Crystal record: Pd3Cu2Au3 (Amm2)

Pd3Cu2Au3 was modelled from Pd3Cu5 (Cmmm; itself a constructed crystal) by replacing 60% of the Cu by Au in an ordered pattern.

Method
VASP relaxed the cell in r2SCAN, with PBE PAW potentials (Cu, Pd, Au), a 500 eV cutoff, Gaussian smearing of 0.1 eV. That geometry also served for the hybrid HSE06 (VASP). A copy was also relaxed with PBEsol (VASP) and the machine-learned potential PET-OMAD-S.

Computing times, on virtual CPUs of a shared Intel Xeon server
Method | k-points | One run
r2SCAN (VASP) | 7×7×9 | not given
r2SCAN (GPAW) | 7×7×9 | 3.5 min on 8 CPUs
PBEsol (VASP) | 7×7×9 | not given
OFR2 (VASP) | 7×7×9 | not given
rSCAN (VASP) | 7×7×9 | not given
HSE06 (VASP) | 6×6×8 | not given
HSEsol (VASP) | 6×6×8 | not given
PET-OMAD-S | n/a | under 1 s on 1 CPU
One run is the wall time to compute the 8-atom cell from scratch, at fixed geometry with those k-points, plus any analysis of its bands, orbitals and charges, which differs between methods. HSE06 (VASP) takes its exact exchange from every second k-point along each axis. HSEsol (VASP) takes its exact exchange from every second k-point along each axis.

HSE06 tends to make a metal's bands too wide and its moments too large, so a GGA is often nearer to measurement. The density of states is a broadened average over interpolated bands, and can be 20% or more from the value at the Fermi level itself.

Structure
{"space_group": "Amm2 (No. 38)", "abc_angstrom": [3.954, 7.731, 7.932], "angles": [90, 90, 90], "sites": [["Cu", "2a", 0, 0, 0.5035], ["Au", "4d", 0, 0.2353, 0.2524], ["Cu", "2b", 0.5, 0, 0.2436], ["Au", "2b", 0.5, 0, 0.7514], ["Pd", "2a", 0, 0, 0.9994], ["Pd", "4e", 0.5, 0.2379, 0.4986]]}

Properties
Method | Formation energy (eV/atom) | Volume per atom (Å³) | Bulk modulus (GPa) | Density of states within 0.4 eV of E_F (states/eV per atom)
r2SCAN | −0.107 | 15.15 | n/a | 0.47
HSE06 | n/a | n/a | n/a | 0.27
PBEsol | −0.093 | 14.73 | n/a | 0.55
PET-OMAD-S | −0.090 | 14.70 | 173 | n/a

It has no band gap in r2SCAN. It has none in HSE06 or HSEsol either.

Stability
At 0 K, PET-OMAD-S finds no imaginary vibration in a supercell of 64 atoms.